Relaxed structures from a DFT study of interstitial H in amorphous In-Ga-Zn oxide (In:Ga:Zn = 3:1:1)

They can include metastable forms and reference structures, such as a clean host or a free molecule. Learned potentials proposed many of the starting structures, and made any amorphous part.

A periodic cell (Ga14HIn42O98Zn14, charge -1), relaxed in r2SCAN:
169
Lattice="13.0419 0 0 0 13.0419 0 0 0 13.0419" pbc="T T T"
In 4.785 0.668 0.033
O 3.07 4.272 0.114
In 7.934 12.566 0.103
O 1.566 6.921 0.312
In 6.792 9.657 0.374
O 9.96 12.222 0.387
O 11.405 1.487 0.759
In 5.063 4.451 0.8
O 8.969 9.482 0.757
O 7.504 4.427 0.933
O 4.956 6.562 0.858
In 3.264 8.124 0.912
O 6.177 11.652 0.985
O 11.317 4.603 1.051
In 12.774 6.228 1.094
O 5.653 2.441 1.153
O 1.454 2.42 1.27
Ga 9.439 4.847 1.344
In 1.473 11.062 1.297
In 12.541 2.977 1.712
O 8.123 0.983 1.764
O 3.888 0.491 1.866
In 6.915 6.859 1.929
Ga 7.457 2.776 1.951
Zn 2.308 4.119 1.959
In 9.927 10.75 2.027
O 9.125 6.557 2.066
O 3.306 10.261 2.138
O 0.969 12.789 2.337
O 6.537 8.864 2.388
In 10.145 1.197 2.496
O 9.307 3.331 2.475
O 0.588 4.779 2.5
In 4.797 11.726 2.513
Zn 2.138 1.132 2.583
O 4.034 4.205 2.736
O 0.218 10.289 2.832
O 3.109 7.413 2.853
O 12.289 7.165 3.009
O 10.881 12.327 3.161
In 4.735 2.061 3.256
O 8.282 11.384 3.34
Zn 10.082 7.414 3.473
O 10.392 9.331 3.51
Zn 7.5 0.221 3.596
O 11.7 2.303 3.558
O 6.663 2.73 3.648
O 6.262 5.849 3.606
In 12.868 12.129 3.843
O 5.635 0.128 3.854
In 3.551 9.144 3.904
Ga 0.029 5.772 3.975
In 4.164 5.922 4.001
O 2.893 1.866 4.15
In 12.355 9.092 4.161
In 7.159 9.792 4.168
O 5.123 10.52 4.3
Zn 10.39 3.681 4.39
O 9.097 0.816 4.576
O 11.611 5.144 4.852
In 6.7 4.295 5.026
O 1.541 5.753 5.089
In 9.805 11.842 5.078
O 8.731 3.997 5.342
O 2.038 9.635 5.26
Zn 12.394 1.889 5.409
O 9.656 7.31 5.428
O 3.826 7.537 5.386
O 11.838 11.083 5.481
Zn 5.073 12.141 5.482
O 0.37 0.162 5.625
O 4.702 4.564 5.562
O 6.794 8.36 5.634
O 12.837 7.872 5.719
O 8.486 10.459 5.924
O 3.214 12.433 5.876
O 0.911 2.814 5.996
In 2.329 1.263 6.124
In 1.849 7.673 6.127
Zn 8.748 5.753 6.182
O 10.92 2.62 6.369
Ga 1.17 4.521 6.436
In 8.995 1.806 6.483
In 11.386 6.587 6.456
Zn 5.117 8.476 6.472
Zn 8.537 8.6 6.508
Ga 2.723 10.82 6.535
O 6.362 12.785 6.691
O 4.17 2.084 6.849
Ga 12.821 11.875 6.928
O 7.03 2.488 6.955
O 7.049 5.536 7.064
Ga 4.195 3.929 7.187
O 4.326 10.18 7.188
O 9.4 12.815 7.185
Zn 7.763 11.627 7.329
Ga 5.709 1.261 7.432
O 12.802 5.205 7.464
O 10.022 5.439 7.644
O 1.253 10.963 7.584
O 2.499 4.42 7.681
H 11.937 10.317 7.732
O 1.737 7.376 8.146
In 11.217 3.714 8.197
O 4.69 7.674 8.259
O 8.379 8.065 8.346
O 12.197 12.944 8.292
O 11.418 7.732 8.444
In 7.408 3.951 8.461
O 1.909 1.235 8.563
O 9.302 2.756 8.641
In 6.603 6.928 8.644
O 5.241 4.165 8.682
O 6.957 10.856 8.919
Zn 1.642 3.167 8.967
Ga 11.478 9.528 9.024
In 13.008 6.496 9.111
O 5.32 0.935 9.213
O 12.751 2.754 9.248
In 5.015 9.876 9.171
In 10.297 12.553 9.16
In 9.731 6.644 9.422
Ga 3.104 7.568 9.381
Zn 1.39 10.303 9.418
O 9.978 10.523 9.424
Ga 0.033 0.934 9.624
In 3.356 0.256 9.766
O 7.862 5.616 9.841
O 11.365 5.287 9.986
O 3.051 9.356 9.952
O 8.552 0.259 10.096
In 8.229 9.546 10.153
O 1.644 12.068 10.158
Ga 8.764 2.046 10.316
O 6.311 8.405 10.257
O 12.852 9.534 10.255
In 6.557 12.471 10.312
O 7.109 2.954 10.381
O 4.571 11.59 10.428
In 4.831 3.303 10.526
O 2.629 3.847 10.504
O 1.065 6.989 10.693
O 11.441 0.342 10.782
O 3.757 6.643 10.824
O 9.611 8.133 10.875
O 0.844 1.195 11.372
O 3.792 1.648 11.492
O 9.559 3.069 11.609
In 7.823 4.52 11.747
O 7.485 10.88 11.711
In 11.276 4.297 11.834
O 5.702 4.817 11.8
In 2.161 5.586 11.764
Zn 3.532 10.434 11.819
In 5.513 7.154 11.852
Ga 1.279 12.51 11.885
O 6.566 0.609 12.047
In 0.329 8.486 11.991
In 1.883 2.727 12.223
O 0.293 4.333 12.347
O 9.528 5.558 12.524
Ga 11.467 0.016 12.632
O 4.733 9.081 12.703
O 2.857 12.119 12.787
O 7.327 7.523 12.928
In 9.574 7.697 12.905
O 1.869 9.56 12.873
O 12.921 11.869 12.868
O 11.751 7.641 12.995

A periodic cell (Ga14HIn42O98Zn14, charge -1), relaxed in HSE06:
169
Lattice="13.0419 0 0 0 13.0419 0 0 0 13.0419" pbc="T T T"
In 4.756 0.802 0.006
O 3.074 4.222 0.075
In 7.909 12.547 0.144
O 1.645 6.892 0.262
In 6.849 9.622 0.394
O 9.918 12.178 0.427
O 11.361 1.447 0.835
In 5.045 4.465 0.799
O 4.967 6.557 0.839
O 9.032 9.444 0.774
O 7.52 4.405 0.921
In 3.252 8.153 0.907
In 12.875 6.11 1.004
O 5.642 2.472 1.149
O 11.317 4.563 1.05
O 6.287 11.552 1.077
O 1.414 2.354 1.193
In 1.442 11.095 1.3
Ga 9.446 4.834 1.364
In 12.517 2.923 1.736
O 3.903 0.499 1.818
O 8.122 0.986 1.787
Zn 2.327 4.006 1.942
In 6.904 6.842 1.896
Ga 7.461 2.776 1.958
O 9.09 6.526 2.1
O 3.276 10.301 2.143
In 9.905 10.733 2.078
O 6.643 8.831 2.409
O 0.926 12.763 2.42
Zn 2.133 1.086 2.534
O 9.297 3.331 2.499
O 0.604 4.641 2.486
In 4.792 11.729 2.456
In 10.124 1.183 2.576
O 4.031 4.234 2.727
O 3.177 7.46 2.835
O 0.207 10.31 2.841
O 12.675 7.112 2.86
O 10.868 12.3 3.189
In 4.733 2.059 3.259
O 8.3 11.359 3.397
O 10.443 9.24 3.467
Zn 7.5 0.193 3.607
O 11.674 2.315 3.586
O 6.639 2.749 3.637
O 6.264 5.865 3.586
Zn 9.741 7.47 3.582
O 5.625 0.128 3.788
Ga 0.091 5.695 3.925
In 12.418 8.882 3.924
In 3.519 9.186 3.905
In 12.842 12.081 3.934
In 4.179 5.957 3.986
O 2.881 1.871 4.086
In 7.119 9.807 4.191
O 5.11 10.527 4.255
Zn 10.379 3.726 4.39
O 9.088 0.815 4.609
O 11.579 5.244 4.758
In 6.705 4.323 4.984
O 1.545 5.753 5.094
In 9.795 11.865 5.14
O 8.711 4.04 5.336
O 2.033 9.647 5.275
Zn 12.423 1.934 5.416
O 3.79 7.559 5.366
Zn 5.039 12.171 5.419
O 9.592 7.321 5.5
O 4.746 4.65 5.566
O 11.773 11.253 5.608
O 0.39 0.215 5.666
O 12.815 7.902 5.663
O 6.763 8.401 5.663
O 3.188 12.421 5.794
O 8.479 10.47 5.942
O 0.955 2.847 5.958
In 2.39 1.286 6.105
In 1.816 7.69 6.101
Zn 8.725 5.742 6.259
O 10.924 2.659 6.379
In 11.395 6.616 6.417
In 9.026 1.811 6.514
Ga 1.206 4.536 6.451
Zn 5.066 8.483 6.477
Ga 2.697 10.851 6.538
O 4.324 2.105 6.633
Zn 8.492 8.636 6.561
O 6.373 12.784 6.59
O 7.105 2.464 7.012
Ga 12.823 12.006 6.997
Ga 4.231 3.901 7.138
O 7.039 5.525 7.137
O 4.28 10.19 7.22
O 9.358 12.834 7.228
Zn 7.702 11.626 7.32
Ga 5.755 1.245 7.393
O 12.81 5.22 7.442
O 10.068 5.479 7.64
O 1.234 11.025 7.593
O 2.543 4.378 7.667
H 11.936 10.326 7.748
O 1.751 7.356 8.112
In 11.214 3.758 8.193
O 2.22 1.261 8.343
O 4.718 7.68 8.265
O 11.436 7.74 8.448
O 8.375 8.063 8.383
O 12.142 12.955 8.44
In 7.391 3.929 8.504
O 9.338 2.78 8.681
O 5.23 4.078 8.675
In 6.613 6.931 8.678
Zn 1.694 3.041 8.907
O 6.959 10.843 8.935
Ga 11.504 9.537 9.034
O 5.374 0.833 9.146
In 13.014 6.502 9.089
O 12.753 2.763 9.214
In 5.009 9.875 9.18
In 10.195 12.507 9.177
In 9.742 6.656 9.419
Ga 3.115 7.563 9.351
Zn 1.405 10.315 9.411
O 9.988 10.499 9.484
In 3.407 0.231 9.693
Ga 12.701 1.041 9.832
O 7.881 5.61 9.858
O 3.055 9.332 9.948
O 11.371 5.297 9.983
O 8.516 0.282 10.118
In 8.223 9.531 10.181
O 1.763 12.047 10.173
Ga 8.777 2.063 10.341
O 6.305 8.405 10.27
O 12.874 9.536 10.269
In 6.558 12.448 10.334
O 7.115 2.957 10.418
O 4.593 11.565 10.447
In 4.77 3.377 10.541
O 2.575 3.841 10.482
O 1.085 6.972 10.66
O 3.793 6.612 10.773
O 11.245 0.417 10.882
O 9.601 8.114 10.886
O 0.798 1.194 11.32
O 3.776 1.668 11.428
O 9.571 3.104 11.622
In 2.206 5.587 11.725
O 7.504 10.86 11.73
In 11.245 4.37 11.849
In 7.82 4.527 11.758
O 5.696 4.821 11.806
Zn 3.523 10.461 11.833
Ga 1.276 12.512 11.846
In 5.5 7.184 11.859
In 0.352 8.453 11.974
O 6.528 0.548 12.09
In 1.823 2.744 12.18
O 0.276 4.387 12.342
O 9.519 5.574 12.558
O 4.723 9.085 12.724
Ga 11.409 13.032 12.721
O 12.904 11.912 12.84
O 2.798 12.125 12.816
O 7.329 7.529 12.919
O 11.802 7.542 12.948
In 9.626 7.693 12.904
O 1.828 9.558 12.907
